Relaxed structures: Si0.625Ge0.375/Si0.90625Sn0.09375 on Si0.875Sn0.125(001)

Each layer is strained to the substrate's lattice, and an alloy is one quasirandom cell.

Bulk Si0.625Ge0.375, strained in its (001) plane (12 Ge and 20 Si atoms), relaxed in r2SCAN+rVV10:
32
Lattice="7.8758 0 0 0 7.8758 0 0 0 10.9233" pbc="T T T"
Si 0.008 0.004 0.736
Si 0.029 3.936 0.708
Ge 3.908 3.962 0.685
Ge 3.931 7.853 0.714
Si 5.933 0.025 2.065
Si 1.944 3.945 2.083
Ge 5.933 3.912 2.063
Si 1.944 7.869 2.084
Si 5.918 1.944 3.439
Si 1.958 1.964 3.412
Si 1.954 5.911 3.419
Ge 5.922 5.933 3.447
Si 3.934 1.96 4.732
Si 0.004 1.96 4.785
Si 0.037 5.913 4.806
Si 3.902 5.914 4.753
Ge 3.929 0.003 6.134
Si 0.029 3.937 6.114
Ge 3.907 3.933 6.105
Si 0.008 7.874 6.141
Si 1.943 0.024 7.494
Si 1.943 3.913 7.493
Ge 5.932 3.969 7.488
Si 5.931 7.847 7.489
Si 1.952 1.964 8.828
Ge 1.98 5.911 8.849
Ge 5.923 1.943 8.854
Si 5.897 5.933 8.877
Ge 3.901 1.961 10.211
Si 3.955 5.916 10.219
Ge 0.039 1.962 10.269
Ge 7.857 5.916 10.275

Bulk Si0.90625Sn0.09375, strained in its (001) plane (29 Si and 3 Sn atoms), relaxed in r2SCAN+rVV10:
32
Lattice="7.8758 0 0 0 7.8758 0 0 0 11.0068" pbc="T T T"
Si 0.022 3.958 0.716
Si 0.043 7.868 0.74
Si 3.902 0.093 0.84
Si 3.917 3.85 0.815
Si 5.926 0.019 2.096
Si 1.951 3.941 2.12
Si 5.924 3.917 2.092
Si 1.952 7.873 2.12
Si 1.95 1.948 3.438
Si 1.968 5.924 3.417
Si 5.906 5.904 3.438
Si 5.925 1.969 3.466
Si 0.02 1.948 4.782
Si 3.916 1.948 4.788
Si 0.037 5.919 4.762
Si 3.898 5.917 4.764
Si 0.133 3.928 6.04
Si 0.023 0 6.135
Si 3.799 3.947 6.07
Si 3.918 7.852 6.163
Sn 5.921 4.022 7.444
Si 5.93 7.797 7.44
Si 1.949 0.013 7.541
Si 1.944 3.919 7.534
Si 1.858 5.905 8.838
Si 6.036 6.031 8.935
Si 1.96 1.965 8.951
Sn 5.898 1.862 9.055
Si 0.033 5.933 10.338
Sn 3.924 5.926 10.334
Si 0.132 1.961 10.443
Si 3.793 1.956 10.454

A superlattice of the two layers (16 Ge, 77 Si and 3 Sn atoms), relaxed in r2SCAN:
96
Lattice="7.8758 0 0 0 7.8758 0 0 0 32.8952" pbc="T T T"
Ge 3.943 0.013 0.663
Si 7.871 0.002 0.676
Si 0.019 3.943 0.667
Ge 3.916 3.933 0.653
Si 1.941 0.002 2.036
Si 5.934 0.026 2.039
Si 1.941 3.94 2.049
Ge 5.934 3.913 2.047
Si 5.923 1.943 3.423
Si 1.952 1.962 3.391
Si 1.957 5.916 3.383
Ge 5.917 5.937 3.431
Si 3.932 1.958 4.716
Si 3.897 5.917 4.741
Si 0.005 1.96 4.779
Si 0.041 5.916 4.787
Ge 3.927 0.004 6.131
Si 0.03 3.94 6.109
Ge 3.905 3.932 6.098
Si 0.009 7.872 6.138
Si 1.941 0.024 7.501
Si 1.942 3.914 7.498
Ge 5.933 3.97 7.493
Si 5.932 7.846 7.495
Si 1.951 1.964 8.843
Ge 5.925 1.942 8.872
Ge 1.979 5.912 8.866
Si 5.898 5.934 8.894
Ge 3.898 1.959 10.236
Si 3.954 5.917 10.243
Ge 0.042 1.96 10.302
Ge 7.859 5.916 10.307
Ge 3.906 3.962 11.638
Si 0.012 0.002 11.708
Si 0.032 3.935 11.673
Ge 3.927 7.851 11.675
Si 5.928 0.023 13.035
Ge 5.929 3.909 13.024
Si 1.949 3.946 13.057
Si 1.949 7.864 13.072
Si 5.909 1.946 14.409
Si 1.967 1.969 14.399
Si 1.96 5.902 14.42
Ge 5.917 5.926 14.416
Si 3.942 1.966 15.742
Si 7.872 1.966 15.751
Si 0.021 5.902 15.792
Si 3.918 5.902 15.767
Si 3.945 0.001 17.087
Si 7.87 0.006 17.105
Si 3.941 3.929 17.1
Si 7.874 3.924 17.117
Si 1.977 0.008 18.402
Si 1.977 3.921 18.444
Si 5.901 3.934 18.465
Si 5.9 7.87 18.461
Si 1.972 5.93 19.73
Si 1.984 1.936 19.769
Si 5.894 1.963 19.812
Si 5.904 5.902 19.822
Si 0.025 1.941 21.102
Si 0.051 5.92 21.113
Si 3.885 5.92 21.122
Si 3.914 1.942 21.162
Si 0.14 3.919 22.386
Si 3.794 3.948 22.436
Si 0.029 0.005 22.487
Si 3.914 7.848 22.535
Sn 5.927 4.02 23.808
Si 5.934 7.798 23.807
Si 1.947 0.016 23.911
Si 1.941 3.915 23.902
Si 1.857 5.906 25.208
Si 1.961 1.965 25.33
Si 6.038 6.033 25.309
Sn 5.896 1.861 25.44
Si 0.037 5.938 26.715
Sn 3.92 5.932 26.719
Si 0.138 1.959 26.83
Si 3.786 1.954 26.85
Si 0.026 3.965 28.102
Si 0.055 7.865 28.141
Si 3.911 3.855 28.216
Si 3.888 0.092 28.259
Si 5.934 0.025 29.485
Si 5.933 3.921 29.477
Si 1.941 3.954 29.529
Si 1.941 7.869 29.573
Si 5.915 5.908 30.82
Si 1.931 1.979 30.868
Si 5.945 1.976 30.855
Si 1.959 5.905 30.889
Si 3.936 1.974 32.149
Si 0.002 1.974 32.24
Si 3.949 5.91 32.174
Si 7.863 5.908 32.217
